Relaxed structures from a DFT study of interstitial N at the 1/2⟨111⟩ edge dislocation in W (Im-3m)

They can include metastable forms and reference structures, such as a clean host or a free molecule. Learned potentials proposed many of the starting structures, and made any amorphous part.

The defect in the dipole's cell (NW609), relaxed in PBEsol with the first 426 atoms held:
610
Lattice="39.8148 0 0 0.4843 31.2347 -2.5757 0 0 7.7272" pbc="T T T"
W 19.298 15.622 -1.289
W 0.711 15.689 -1.291
W 3.355 15.82 -1.294
W 16.659 15.759 -1.286
W 6.01 15.929 -1.294
W 14.012 15.882 -1.284
W 8.679 15.984 -1.291
W 11.351 15.967 -1.287
W 0.592 20.234 -1.29
W 19.429 20.182 -1.291
W 3.272 20.339 -1.292
W 16.762 20.297 -1.286
W 5.967 20.417 -1.292
W 11.377 20.444 -1.288
W 14.076 20.389 -1.286
W 8.672 20.455 -1.29
W 0.388 24.712 -1.285
W 3.152 24.807 -1.289
W 16.925 24.777 -1.291
W 5.909 24.88 -1.291
W 8.663 24.918 -1.29
W 11.415 24.911 -1.289
W 14.168 24.861 -1.289
W 40.011 29.091 -1.287
W 3.028 29.21 -1.289
W 17.08 29.177 -1.29
W 5.849 29.31 -1.29
W 14.257 29.289 -1.29
W 8.653 29.368 -1.291
W 11.45 29.361 -1.29
W 5.374 9.097 -0.057
W 7.901 9.272 -0.063
W 0.574 0.068 -0.001
W 17.627 0.074 -0.002
W 3.426 0.197 -0.001
W 14.772 0.211 -0.003
W 6.273 0.311 -0.003
W 11.928 0.324 0
W 9.102 0.365 -0.002
W 23.455 4.192 0
W 34.573 4.195 0
W 20.657 4.295 0.002
W 37.372 4.295 -0.003
W 0.37 4.408 -0.006
W 17.84 4.415 0.005
W 3.21 4.536 -0.01
W 14.991 4.553 0.006
W 6.105 4.687 -0.01
W 12.079 4.715 -0.001
W 9.093 4.819 0
W 23.569 8.638 -0.002
W 26.292 8.576 -0.002
W 29.019 8.553 -0.001
W 31.748 8.574 0.001
W 34.474 8.634 0.002
W 20.855 8.729 0.001
W 37.193 8.722 -0.002
W 18.154 8.838 0.008
W 39.901 8.827 -0.008
W 2.76 8.949 -0.023
W 15.489 8.968 0.026
W 10.375 9.293 0.041
W 29.024 13.022 -0.001
W 31.713 13.048 0.002
W 23.664 13.137 -0.005
W 26.338 13.055 -0.004
W 34.39 13.124 0.003
W 37.052 13.234 0.002
W 21.007 13.252 -0.003
W 18.364 13.384 -0.001
W 39.701 13.363 0
W 2.523 13.502 -0.004
W 15.731 13.528 0.002
W 5.157 13.643 -0.005
W 7.801 13.742 -0.004
W 13.098 13.666 0.002
W 10.452 13.753 0
W 21.111 17.813 -0.002
W 18.472 17.949 0.001
W 39.592 17.923 -0.003
W 2.43 18.047 -0.005
W 5.097 18.148 -0.005
W 15.82 18.071 0.002
W 7.779 18.21 -0.003
W 10.468 18.217 0
W 13.151 18.166 0.002
W 18.644 22.481 -0.005
W 2.308 22.552 -0.002
W 5.031 22.632 -0.004
W 15.933 22.578 -0.001
W 7.758 22.681 -0.003
W 10.486 22.687 -0.001
W 13.212 22.651 0
W 2.158 26.983 0
W 16.072 27.02 -0.002
W 4.952 27.076 -0.002
W 7.733 27.134 -0.003
W 10.508 27.145 -0.002
W 13.285 27.104 -0.001
W 38.972 31.217 -0.001
W 12.895 9.13 0.063
W 7.845 6.914 1.249
W 36.509 2.071 1.286
W 19.623 2.152 1.289
W 39.346 2.193 1.285
W 2.385 2.325 1.284
W 16.77 2.29 1.288
W 13.895 2.44 1.286
W 5.261 2.468 1.286
W 8.141 2.579 1.282
W 11.014 2.568 1.288
W 28.098 6.325 1.287
W 30.85 6.332 1.288
W 22.591 6.436 1.289
W 25.346 6.362 1.287
W 33.605 6.383 1.288
W 19.829 6.534 1.292
W 36.365 6.465 1.286
W 17.058 6.646 1.3
W 39.13 6.564 1.281
W 2.091 6.674 1.271
W 4.908 6.789 1.259
W 14.248 6.765 1.31
W 11.331 6.902 1.325
W 25.418 10.831 1.284
W 28.12 10.79 1.286
W 30.826 10.796 1.288
W 33.528 10.847 1.29
W 22.728 10.913 1.284
W 36.219 10.936 1.29
W 20.054 11.022 1.287
W 38.894 11.047 1.287
W 17.401 11.149 1.293
W 1.731 11.175 1.279
W 4.355 11.326 1.27
W 14.775 11.3 1.302
W 6.958 11.479 1.267
W 9.565 11.543 1.288
W 12.173 11.461 1.306
W 22.818 15.442 1.283
W 36.124 15.464 1.291
W 20.178 15.576 1.285
W 38.766 15.598 1.287
W 1.592 15.734 1.284
W 17.539 15.714 1.289
W 14.896 15.844 1.292
W 4.239 15.86 1.281
W 12.24 15.945 1.29
W 6.899 15.955 1.283
W 9.57 15.986 1.287
W 1.483 20.271 1.284
W 17.653 20.261 1.288
W 4.169 20.369 1.283
W 6.868 20.435 1.285
W 12.278 20.431 1.289
W 14.973 20.361 1.29
W 9.574 20.457 1.287
W 1.309 24.746 1.289
W 17.845 24.745 1.283
W 4.072 24.835 1.286
W 15.086 24.836 1.286
W 6.828 24.898 1.285
W 9.58 24.921 1.286
W 12.332 24.899 1.287
W 1.141 29.131 1.288
W 18.025 29.135 1.285
W 3.97 29.246 1.286
W 6.786 29.336 1.285
W 12.383 29.343 1.285
W 15.196 29.255 1.286
W 9.586 29.374 1.285
W 3.644 8.994 2.544
W 6.228 9.16 2.504
W 8.746 9.3 2.54
W 18.579 0.028 2.575
W 1.525 0.112 2.575
W 4.377 0.238 2.574
W 15.724 0.166 2.573
W 7.218 0.338 2.571
W 12.874 0.291 2.574
W 10.042 0.362 2.574
W 24.384 4.164 2.575
W 35.505 4.226 2.575
W 21.591 4.258 2.577
W 38.308 4.331 2.572
W 1.313 4.449 2.568
W 18.781 4.373 2.579
W 15.946 4.505 2.583
W 4.167 4.583 2.566
W 7.089 4.737 2.574
W 13.058 4.661 2.581
W 10.076 4.81 2.566
W 24.476 8.614 2.573
W 27.2 8.563 2.574
W 29.928 8.555 2.576
W 32.656 8.59 2.577
W 21.758 8.696 2.575
W 35.381 8.661 2.577
W 19.052 8.8 2.581
W 38.098 8.755 2.572
W 0.982 8.865 2.564
W 16.375 8.921 2.593
W 13.754 9.07 2.625
W 11.222 9.255 2.642
W 27.232 13.038 2.573
W 29.921 13.024 2.576
W 24.554 13.105 2.571
W 32.607 13.068 2.578
W 21.891 13.211 2.572
W 35.28 13.158 2.579
W 19.244 13.339 2.574
W 37.936 13.276 2.577
W 0.766 13.408 2.574
W 16.608 13.479 2.577
W 3.401 13.55 2.571
W 13.976 13.623 2.578
W 6.037 13.683 2.571
W 11.336 13.732 2.577
W 8.685 13.758 2.573
W 37.831 17.834 2.575
W 19.353 17.905 2.576
W 0.66 17.966 2.572
W 16.705 18.033 2.577
W 3.317 18.084 2.57
W 14.043 18.138 2.578
W 5.99 18.174 2.571
W 8.675 18.219 2.573
W 11.364 18.205 2.576
W 0.498 22.487 2.577
W 16.838 22.548 2.574
W 3.215 22.581 2.572
W 14.12 22.63 2.576
W 5.939 22.653 2.572
W 8.667 22.688 2.573
W 11.395 22.68 2.575
W 40.102 26.911 2.577
W 3.09 27.016 2.574
W 17.005 26.986 2.572
W 5.88 27.1 2.573
W 8.658 27.144 2.573
W 11.433 27.137 2.574
W 14.212 27.08 2.574
W 20.015 31.216 2.575
W 3.022 6.712 3.841
W 5.87 6.835 3.829
W 5.223 11.382 3.842
W 7.826 11.514 3.846
W 20.57 2.109 3.864
W 37.454 2.111 3.861
W 0.48 2.236 3.86
W 17.724 2.243 3.864
W 3.342 2.372 3.86
W 14.856 2.39 3.862
W 6.223 2.512 3.862
W 11.973 2.532 3.86
W 9.099 2.584 3.859
W 26.263 6.345 3.862
W 29.015 6.322 3.863
W 31.768 6.345 3.864
W 23.51 6.408 3.863
W 34.524 6.407 3.863
W 20.75 6.499 3.866
W 37.286 6.497 3.86
W 0.238 6.599 3.854
W 17.984 6.607 3.872
W 15.193 6.724 3.884
W 8.96 6.919 3.85
W 12.319 6.864 3.899
W 26.318 10.813 3.861
W 29.022 10.786 3.862
W 31.728 10.808 3.864
W 23.624 10.882 3.859
W 34.427 10.874 3.866
W 20.943 10.983 3.861
W 37.113 10.971 3.865
W 18.283 11.105 3.866
W 39.78 11.088 3.86
W 2.609 11.222 3.852
W 15.648 11.246 3.874
W 13.041 11.413 3.883
W 10.437 11.53 3.874
W 23.701 15.4 3.858
W 34.358 15.382 3.868
W 21.058 15.53 3.86
W 37.005 15.508 3.865
W 39.646 15.643 3.862
W 18.419 15.668 3.863
W 2.473 15.778 3.858
W 15.778 15.802 3.867
W 5.124 15.897 3.857
W 13.127 15.916 3.867
W 7.788 15.974 3.86
W 10.46 15.981 3.864
W 18.542 20.222 3.863
W 39.518 20.195 3.863
W 2.377 20.306 3.859
W 15.868 20.331 3.865
W 5.068 20.395 3.859
W 7.77 20.447 3.861
W 13.178 20.412 3.865
W 10.476 20.453 3.863
W 2.231 24.778 3.863
W 16.005 24.808 3.861
W 4.99 24.859 3.861
W 7.746 24.911 3.861
W 10.498 24.919 3.862
W 13.25 24.882 3.862
W 18.971 29.092 3.86
W 2.086 29.171 3.863
W 16.137 29.217 3.861
W 4.91 29.28 3.861
W 13.319 29.319 3.861
W 7.72 29.356 3.861
W 10.518 29.371 3.861
W 16.676 0.12 5.149
W 5.325 0.277 5.149
W 13.822 0.253 5.149
W 8.161 0.356 5.148
W 36.438 4.259 5.149
W 39.246 4.369 5.146
W 2.259 4.491 5.142
W 5.133 4.634 5.141
W 11.078 4.768 5.137
W 25.384 8.593 5.149
W 39.001 8.79 5.146
W 1.873 8.905 5.135
W 4.513 9.043 5.108
W 7.064 9.223 5.073
W 28.128 13.027 5.149
W 25.445 13.078 5.147
W 22.777 13.173 5.147
W 20.125 13.295 5.148
W 1.645 13.455 5.149
W 4.278 13.598 5.146
W 6.918 13.717 5.147
W 38.711 17.879 5.149
W 1.544 18.008 5.147
W 4.206 18.118 5.146
W 6.884 18.195 5.147
W 17.742 22.515 5.148
W 4.122 22.608 5.147
W 6.848 22.669 5.148
W 17.939 26.949 5.147
W 6.806 27.119 5.148
W 9.583 27.148 5.149
W 15.141 27.052 5.149
W 39.438 0.025 5.15
W 2.475 0.155 5.151
W 10.984 0.347 5.151
W 22.524 4.224 5.152
W 33.644 4.167 5.151
W 19.72 4.334 5.154
W 16.896 4.459 5.158
W 14.028 4.606 5.156
W 8.095 4.783 5.159
W 28.11 8.556 5.15
W 30.838 8.562 5.152
W 33.565 8.611 5.153
W 22.663 8.666 5.15
W 36.287 8.69 5.151
W 19.952 8.763 5.154
W 17.263 8.878 5.163
W 14.616 9.017 5.187
W 12.057 9.2 5.225
W 9.556 9.3 5.156
W 30.817 13.033 5.152
W 33.499 13.094 5.154
W 36.167 13.195 5.154
W 38.819 13.319 5.152
W 17.486 13.431 5.151
W 14.854 13.577 5.154
W 12.218 13.703 5.154
W 9.568 13.762 5.15
W 20.233 17.86 5.15
W 17.589 17.992 5.153
W 14.932 18.106 5.154
W 9.572 18.221 5.15
W 12.259 18.189 5.153
W 1.403 22.52 5.151
W 15.027 22.606 5.151
W 9.577 22.69 5.15
W 12.304 22.668 5.151
W 1.223 26.947 5.152
W 4.022 27.047 5.15
W 12.358 27.123 5.15
W 18.675 2.197 6.44
W 38.399 2.151 6.436
W 1.431 2.28 6.436
W 15.814 2.339 6.439
W 4.301 2.42 6.437
W 12.933 2.49 6.436
W 7.182 2.55 6.436
W 10.057 2.582 6.439
W 27.181 6.332 6.438
W 29.933 6.325 6.439
W 24.428 6.383 6.439
W 32.686 6.362 6.44
W 35.444 6.435 6.438
W 21.671 6.467 6.441
W 38.208 6.53 6.435
W 1.163 6.636 6.426
W 18.907 6.569 6.446
W 3.961 6.749 6.413
W 6.849 6.882 6.393
W 27.219 10.799 6.437
W 29.924 10.788 6.439
W 32.629 10.825 6.441
W 21.835 10.947 6.436
W 24.52 10.855 6.435
W 35.324 10.903 6.442
W 38.005 11.008 6.439
W 0.849 11.131 6.433
W 19.167 11.063 6.44
W 16.523 11.196 6.447
W 3.483 11.273 6.424
W 6.089 11.435 6.417
W 8.694 11.537 6.429
W 24.584 15.362 6.433
W 35.241 15.422 6.443
W 21.938 15.485 6.435
W 37.886 15.553 6.44
W 16.128 6.685 6.456
W 13.293 6.811 6.466
W 10.273 6.922 6.451
W 13.906 11.357 6.457
W 11.304 11.501 6.455
W 27.836 24.12 -1.377
W 27.296 19.736 -1.316
W 29.911 19.697 -1.293
W 32.516 19.806 -1.273
W 24.689 19.886 -1.313
W 22.072 20.046 -1.3
W 35.122 19.965 -1.278
W 37.752 20.109 -1.285
W 31.911 24.316 -1.26
W 25.183 24.425 -1.328
W 34.654 24.489 -1.264
W 22.427 24.558 -1.311
W 37.446 24.605 -1.275
W 19.679 24.674 -1.298
W 28.541 28.668 -1.277
W 31.431 28.695 -1.276
W 25.653 28.756 -1.28
W 34.308 28.828 -1.279
W 22.768 28.916 -1.29
W 37.171 28.966 -1.283
W 19.914 29.051 -1.291
N 29.187 25.36 -0.599
W 26.532 22.022 -0.07
W 26.238 4.12 0.001
W 29.013 4.096 0.002
W 31.789 4.124 0.002
W 26.38 17.538 -0.008
W 29.031 17.48 -0.007
W 31.682 17.523 0
W 34.32 17.641 0.001
W 23.742 17.666 -0.009
W 36.954 17.784 0
W 29.06 21.925 -0.028
W 23.966 22.22 -0.038
W 34.103 22.189 0.039
W 36.735 22.335 0.012
W 21.324 22.362 -0.015
W 39.415 22.45 0.004
W 27.464 26.477 0.005
W 33.504 26.619 0.032
W 24.522 26.659 -0.007
W 21.68 26.793 -0.012
W 36.35 26.752 0.013
W 18.869 26.913 -0.006
W 39.169 26.875 0.005
W 27.614 30.894 0.006
W 30.442 30.886 0.014
W 24.77 30.997 0.004
W 33.273 30.967 0.009
W 21.916 31.129 0.001
W 36.123 31.09 0.002
W 31.552 22.021 0.059
W 30.672 26.524 0.072
W 29.207 24.345 1.244
W 26.172 24.375 1.243
W 25.278 1.926 1.291
W 28.08 1.87 1.293
W 30.875 1.887 1.293
W 22.458 2.03 1.289
W 33.685 1.964 1.292
W 25.469 15.327 1.28
W 28.137 15.261 1.283
W 30.809 15.268 1.287
W 33.474 15.344 1.291
W 28.169 19.717 1.267
W 30.782 19.726 1.295
W 25.557 19.828 1.264
W 33.385 19.852 1.3
W 22.946 19.995 1.273
W 35.997 20.014 1.296
W 20.311 20.136 1.283
W 38.635 20.152 1.289
W 32.759 24.394 1.335
W 23.36 24.517 1.26
W 35.591 24.53 1.31
W 20.597 24.638 1.276
W 38.365 24.642 1.297
W 29.499 28.641 1.307
W 26.616 28.725 1.302
W 32.406 28.748 1.318
W 23.724 28.87 1.289
W 35.268 28.877 1.299
W 20.863 29.007 1.284
W 38.119 29.008 1.292
W 27.392 21.993 2.486
W 24.843 22.172 2.528
W 27.163 4.106 2.577
W 29.937 4.098 2.578
W 32.715 4.143 2.578
W 27.263 17.509 2.566
W 29.915 17.484 2.571
W 24.621 17.619 2.567
W 32.563 17.556 2.576
W 35.199 17.688 2.577
W 21.989 17.764 2.571
W 29.89 21.986 2.574
W 32.402 22.066 2.633
W 34.974 22.241 2.601
W 22.214 22.32 2.555
W 19.539 22.441 2.568
W 37.625 22.376 2.585
W 28.488 26.455 2.65
W 31.515 26.49 2.608
W 25.496 26.602 2.551
W 22.626 26.749 2.562
W 34.445 26.663 2.597
W 37.293 26.795 2.587
W 19.806 26.874 2.568
W 28.556 30.882 2.586
W 31.379 30.9 2.59
W 25.721 30.957 2.582
W 34.225 31.01 2.585
W 22.868 31.085 2.578
W 37.073 31.133 2.578
W 29.039 19.695 3.841
W 26.425 19.776 3.835
W 23.818 19.943 3.843
W 27.165 24.327 3.764
W 24.297 24.477 3.823
W 21.516 24.599 3.846
W 26.214 1.901 3.868
W 29.01 1.867 3.87
W 31.81 1.906 3.87
W 23.4 1.992 3.865
W 34.625 1.998 3.866
W 26.357 15.298 3.857
W 29.027 15.256 3.86
W 31.698 15.287 3.864
W 31.645 19.765 3.874
W 34.251 19.908 3.877
W 21.192 20.092 3.855
W 36.872 20.064 3.869
W 30.787 24.3 3.858
W 33.721 24.447 3.883
W 36.519 24.567 3.882
W 18.759 24.71 3.856
W 39.286 24.678 3.869
W 27.577 28.673 3.88
W 30.454 28.654 3.89
W 24.685 28.816 3.865
W 33.343 28.774 3.878
W 36.217 28.921 3.872
W 21.814 28.963 3.861
W 39.067 29.051 3.867
W 28.147 17.487 5.143
W 30.799 17.498 5.15
W 25.5 17.577 5.142
W 22.865 17.715 5.145
W 28.229 21.909 5.071
W 25.694 22.107 5.079
W 23.093 22.274 5.122
W 20.434 22.402 5.139
W 26.45 26.538 5.128
W 23.572 26.705 5.133
W 20.742 26.835 5.141
W 25.312 4.14 5.152
W 28.088 4.098 5.153
W 30.862 4.108 5.154
W 33.442 17.598 5.152
W 36.076 17.736 5.153
W 30.712 21.974 5.196
W 33.239 22.133 5.194
W 35.849 22.289 5.172
W 38.517 22.413 5.158
W 29.513 26.335 5.231
W 32.51 26.551 5.17
W 35.402 26.709 5.167
W 38.231 26.836 5.158
W 26.667 30.92 5.159
W 29.496 30.873 5.161
W 32.326 30.935 5.16
W 23.821 31.038 5.156
W 35.173 31.048 5.156
W 20.964 31.175 5.152
W 38.024 31.176 5.152
W 27.148 1.882 6.445
W 29.942 1.874 6.446
W 32.745 1.932 6.444
W 24.34 1.957 6.442
W 35.568 2.035 6.441
W 21.514 2.07 6.441
W 27.246 15.276 6.433
W 29.919 15.258 6.438
W 32.586 15.313 6.441
